Relaxed surfaces of TiZn (Fd-3m)

Miller indices refer to the conventional cell with roughly a = 11.4 Å. A slab's termination, or an adsorbate's site, needn't be the most stable one. Unless it was free, the lattice is the bulk crystal's, which may come from another functional.

A (111) slab (48 Ti and 48 Zn atoms, net moment 60.2 μB), relaxed in r2SCAN with the first 34 atoms held:
96
Lattice="8.0968 0 0 0 14.024 0 0 0 27.922" pbc="T T F"
Zn 2.024 4.264 12.576
Zn 0.656 6.633 12.576
Zn 3.392 6.633 12.576
Zn 6.073 11.276 12.576
Zn 4.704 13.645 12.576
Zn 7.441 13.645 12.576
Ti 0.51 2.043 12.718
Ti 3.538 2.043 12.718
Ti 6.073 6.433 12.718
Ti 4.559 9.055 12.718
Ti 7.586 9.055 12.718
Ti 2.024 13.445 12.718
Zn 6.073 3.506 13.112
Zn 2.024 10.518 13.112
Zn 6.073 1.169 13.961
Zn 0 4.675 13.961
Zn 4.048 4.675 13.961
Zn 2.024 8.181 13.961
Zn 0 11.687 13.961
Zn 4.048 11.687 13.961
Zn 2.024 5.843 14.81
Zn 6.073 12.855 14.81
Ti 0.51 0.295 15.204
Ti 3.538 0.295 15.204
Ti 2.024 2.917 15.204
Ti 4.559 7.307 15.204
Ti 7.586 7.307 15.204
Ti 6.073 9.929 15.204
Zn 4.704 2.716 15.346
Zn 7.441 2.716 15.346
Zn 6.073 5.086 15.346
Zn 0.656 9.728 15.346
Zn 3.392 9.728 15.346
Zn 2.024 12.098 15.346
Zn 0.174 0.003 7.548
Zn 3.85 0.024 7.537
Zn 8.043 7.013 7.679
Zn 2.012 1.486 8.147
Zn 5.946 8.253 8.234
Zn 6.063 0.322 8.645
Zn 0.839 4.893 8.601
Zn 2.209 7.325 8.617
Zn 4.79 12.002 8.637
Zn 7.347 11.966 8.639
Zn 3.391 5.072 8.709
Ti 2.016 12.289 8.769
Ti 4.533 2.584 8.867
Ti 7.59 2.559 8.914
Ti 6.136 5.246 8.861
Ti 0.521 9.574 8.866
Ti 3.549 9.64 8.958
Ti 4.535 7.297 10.245
Ti 6.044 9.977 10.23
Ti 0.573 0.322 10.281
Ti 3.481 0.348 10.284
Ti 2.038 2.949 10.277
Ti 7.435 7.397 10.325
Zn 1.985 5.856 10.65
Zn 6.077 12.86 10.647
Ti 0.5 11.376 11.05
Ti 6.074 1.735 11.084
Ti 4.564 4.392 11.067
Ti 7.61 4.4 11.072
Ti 2.02 8.733 11.088
Ti 3.537 11.41 11.073
Ti 0.5 4.952 16.842
Ti 2.029 7.607 16.847
Ti 7.62 11.962 16.823
Ti 6.066 0.56 16.882
Ti 3.561 4.979 16.854
Ti 4.525 11.982 16.853
Zn 6.063 3.503 17.275
Zn 2.025 10.561 17.268
Ti 1.993 13.597 17.581
Ti 3.499 2.032 17.663
Ti 0.445 2.057 17.677
Ti 6.1 6.541 17.654
Ti 4.552 9.08 17.679
Ti 7.587 9.062 17.651
Ti 6.052 11.14 18.944
Ti 2.077 4.031 19.032
Ti 0.541 6.671 19.05
Ti 3.62 6.738 19.058
Ti 7.618 13.675 19.065
Zn 2.035 8.968 19.207
Ti 4.474 13.751 19.175
Zn 6.177 1.941 19.283
Zn 7.484 4.143 19.268
Zn 4.778 4.265 19.269
Zn 0.634 11.091 19.313
Zn 3.387 11.132 19.319
Zn 6.09 8.387 19.7
Zn 1.796 1.268 19.761
Zn 6.18 6 20.316
Zn 2.005 12.92 20.326
Zn 3.949 2.209 20.398

A (111) slab (24 Ti and 24 Zn atoms, net moment 28.2 μB), relaxed in r2SCAN with the first 20 atoms held:
48
Lattice="8.0968 0 0 -4.0484 7.012 0 0 0 27.0728" pbc="T T F"
Ti 2.024 1.758 11.065
Ti 0.51 4.38 11.065
Ti 3.538 4.38 11.065
Zn -2.024 4.264 12.576
Zn -3.392 6.633 12.576
Zn -0.656 6.633 12.576
Ti -0.51 2.043 12.718
Ti 4.559 2.043 12.718
Ti 2.024 6.433 12.718
Zn 2.024 3.506 13.112
Zn 2.024 1.169 13.961
Zn 0 4.675 13.961
Zn 4.048 4.675 13.961
Zn -2.024 5.843 14.81
Ti 4.559 0.295 15.204
Ti 7.586 0.295 15.204
Ti 6.073 2.917 15.204
Zn 0.656 2.716 15.346
Zn 3.392 2.716 15.346
Zn 2.024 5.086 15.346
Zn 4.121 0.042 7.466
Zn 8.024 0.042 7.466
Zn 6.073 3.422 7.466
Zn 6.073 1.169 8.155
Zn 2.024 0.39 8.704
Zn -0.675 5.064 8.704
Zn 4.723 5.064 8.704
Ti 0.465 2.606 8.797
Ti 3.584 2.606 8.797
Ti 2.024 5.307 8.797
Ti 4.565 0.298 10.248
Ti 7.58 0.298 10.248
Ti 6.073 2.909 10.248
Zn -2.024 5.843 10.657
Ti 2.024 0.606 16.839
Ti -0.488 4.956 16.839
Ti 4.536 4.956 16.839
Zn 2.024 3.506 17.229
Ti -0.518 2.038 17.691
Ti 4.566 2.038 17.691
Ti 2.024 6.441 17.691
Ti -2.024 4.06 18.988
Ti -3.569 6.735 18.988
Ti -0.48 6.735 18.988
Zn 2.024 2.01 19.225
Zn 0.728 4.254 19.225
Zn 3.32 4.254 19.225
Zn 6.073 1.169 19.661

A (110) slab (36 Ti and 36 Zn atoms, net moment 39.3 μB), relaxed in r2SCAN with the first 24 atoms held:
72
Lattice="8.0968 0 0 0 11.4505 0 0 0 25.4771" pbc="T T F"
Ti 2.024 0.709 11.398
Zn 0.656 3.327 11.398
Zn 3.392 3.327 11.398
Ti 6.073 3.572 11.398
Zn 0 5.725 11.398
Zn 4.048 5.725 11.398
Ti 2.024 7.879 11.398
Zn 4.704 8.124 11.398
Zn 7.441 8.124 11.398
Ti 6.073 10.741 11.398
Zn 2.024 5.261 12.766
Zn 6.073 6.189 12.766
Ti 4.559 1.431 12.912
Ti 7.586 1.431 12.912
Ti 0.51 10.019 12.912
Ti 3.538 10.019 12.912
Zn 2.024 2.863 13.423
Zn 6.073 8.588 13.423
Ti 4.559 4.294 13.933
Ti 7.586 4.294 13.933
Ti 0.51 7.157 13.933
Ti 3.538 7.157 13.933
Zn 2.024 0.464 14.079
Zn 6.073 10.987 14.079
Zn 0.71 2.469 7.28
Zn 3.338 2.469 7.28
Zn 4.758 8.982 7.28
Zn 7.387 8.982 7.28
Zn 0 0 7.393
Zn 4.048 0 7.393
Ti 2.024 5.114 7.465
Ti 6.073 6.337 7.465
Ti 6.073 2.259 7.719
Ti 2.024 9.192 7.719
Zn 2.024 0.466 8.677
Zn 6.073 10.985 8.677
Ti 4.479 4.325 8.888
Ti 7.666 4.325 8.888
Ti 0.431 7.125 8.888
Ti 3.617 7.125 8.888
Zn 2.024 2.868 9.386
Zn 6.073 8.583 9.386
Ti 4.543 1.437 9.872
Ti 7.602 1.437 9.872
Ti 0.495 10.013 9.872
Ti 3.553 10.013 9.872
Zn 2.024 5.282 10.066
Zn 6.073 6.169 10.066
Zn 0.675 2.391 15.424
Zn 3.373 2.391 15.424
Zn 4.724 9.06 15.424
Zn 7.421 9.06 15.424
Zn 0 0 15.486
Zn 4.048 0 15.486
Ti 6.073 2.003 15.466
Ti 2.024 4.987 15.512
Ti 6.073 6.463 15.512
Ti 2.024 9.447 15.466
Ti 4.608 4.315 16.796
Ti 7.537 4.315 16.796
Ti 0.56 7.135 16.796
Ti 3.488 7.135 16.796
Zn 2.024 0.483 17.023
Zn 6.073 10.968 17.023
Zn 2.024 2.9 17.571
Zn 6.073 8.551 17.571
Ti 4.566 1.657 17.745
Ti 7.579 1.657 17.745
Ti 0.518 9.794 17.745
Ti 3.531 9.794 17.745
Zn 2.024 5.244 18.093
Zn 6.073 6.206 18.093

A (100) slab (24 Ti and 24 Zn atoms, net moment 30.1 μB), relaxed in r2SCAN with the first 19 atoms held:
48
Lattice="8.0968 0 0 0 8.0968 0 0 0 25.4286" pbc="T T F"
Zn 4.704 4.048 10.458
Zn 7.441 4.048 10.458
Zn 6.073 2.024 10.922
Zn 6.073 6.073 10.922
Zn 4.704 0 11.386
Zn 7.441 0 11.386
Ti 2.024 0 11.631
Ti 0.51 2.535 12.353
Ti 3.538 2.535 12.353
Ti 0.51 5.562 12.353
Ti 3.538 5.562 12.353
Ti 6.073 4.048 13.075
Zn 6.073 1.368 13.321
Zn 6.073 6.729 13.321
Zn 0 0 13.785
Zn 4.048 0 13.785
Zn 2.024 1.368 14.249
Zn 2.024 6.729 14.249
Ti 2.024 4.048 14.494
Zn 2.024 2.749 7.666
Zn 2.024 5.348 7.666
Ti 2.024 0 7.953
Zn 4.081 4.048 7.984
Zn 8.064 4.048 7.984
Zn 6.073 2.664 8.44
Zn 6.073 5.433 8.44
Ti 6.073 0 8.946
Ti 0.44 1.565 9.515
Ti 3.609 1.565 9.515
Ti 0.44 6.532 9.515
Ti 3.609 6.532 9.515
Ti 2.024 4.048 10.448
Ti 4.491 2.494 15.237
Ti 7.655 2.494 15.237
Ti 4.491 5.602 15.237
Ti 7.655 5.602 15.237
Ti 6.073 0 15.914
Zn 0.726 0 16.18
Zn 3.322 0 16.18
Zn 2.024 2.088 16.744
Zn 2.024 6.008 16.744
Ti 6.073 4.048 16.941
Zn 0.633 4.048 17.298
Zn 3.415 4.048 17.298
Ti 4.683 1.568 17.834
Ti 7.462 1.568 17.834
Ti 4.683 6.528 17.834
Ti 7.462 6.528 17.834

A (311) slab (36 Ti and 36 Zn atoms, net moment 34.2 μB), relaxed in r2SCAN with the first 26 atoms held:
72
Lattice="8.0968 0 0 -4.0484 13.427 0 0 0 24.8359" pbc="T T F"
Ti 2.024 8.242 10.581
Zn -2.024 10.375 10.802
Ti 2.024 12.509 11.024
Zn -3.392 12.404 11.246
Zn -0.656 12.404 11.246
Ti 2.024 3.359 11.444
Ti 4.559 1.682 11.452
Ti 7.586 1.682 11.452
Zn 6.073 6.284 11.526
Ti 0.51 10.227 12.315
Ti 3.538 10.227 12.315
Zn 2.024 5.888 12.365
Zn 2.024 0.61 12.529
Zn 0 7.324 12.529
Zn 4.048 7.324 12.529
Ti -0.51 4.421 12.743
Ti 4.559 4.421 12.743
Zn -2.024 8.759 12.692
Zn 2.024 8.363 13.532
Ti -2.024 11.288 13.613
Ti 0.51 12.965 13.606
Ti 3.538 12.965 13.606
Zn 0.656 2.243 13.811
Zn 3.392 2.243 13.811
Ti 6.073 2.139 14.033
Zn 2.024 4.272 14.255
Zn 6.073 3.215 7.54
Zn -0.653 5.259 7.705
Zn 4.702 5.259 7.705
Ti 2.024 5.405 8.002
Ti 0.528 7.868 8.103
Ti 3.52 7.868 8.103
Zn 2.024 12.477 8.122
Ti -2.024 9.422 8.181
Zn -2.024 12.022 8.814
Zn 0.024 0.076 9.008
Zn 4.024 0.076 9.008
Zn -2.024 6.831 8.989
Ti 0.398 3.04 9.084
Ti 3.65 3.04 9.084
Zn 6.073 1.451 9.187
Ti 0.531 10.568 9.34
Ti 3.517 10.568 9.34
Zn 2.024 1.061 10.037
Ti 0.46 5.725 10.166
Ti 3.588 5.725 10.166
Ti 6.073 3.946 10.29
Zn -0.646 8.384 10.404
Zn 4.694 8.384 10.404
Ti 6.073 6.463 14.488
Zn 0.645 6.268 14.656
Zn 3.404 6.268 14.656
Ti 2.024 10.69 14.818
Ti -0.465 8.943 14.863
Ti 4.513 8.943 14.863
Zn 2.024 0.205 15
Ti -0.531 4.077 15.718
Ti 4.579 4.077 15.718
Ti -0.418 11.677 15.906
Ti 4.467 11.677 15.906
Zn 0.006 1.148 16.042
Zn 4.043 1.148 16.042
Zn 2.024 13.112 15.957
Zn 2.024 7.79 16.093
Zn 2.024 2.623 16.242
Zn 6.073 2.166 16.933
Ti 2.024 5.218 16.875
Ti -0.549 6.809 16.945
Ti 4.597 6.809 16.945
Ti -2.024 9.319 17.01
Zn 0.723 9.543 17.171
Zn 3.326 9.543 17.171
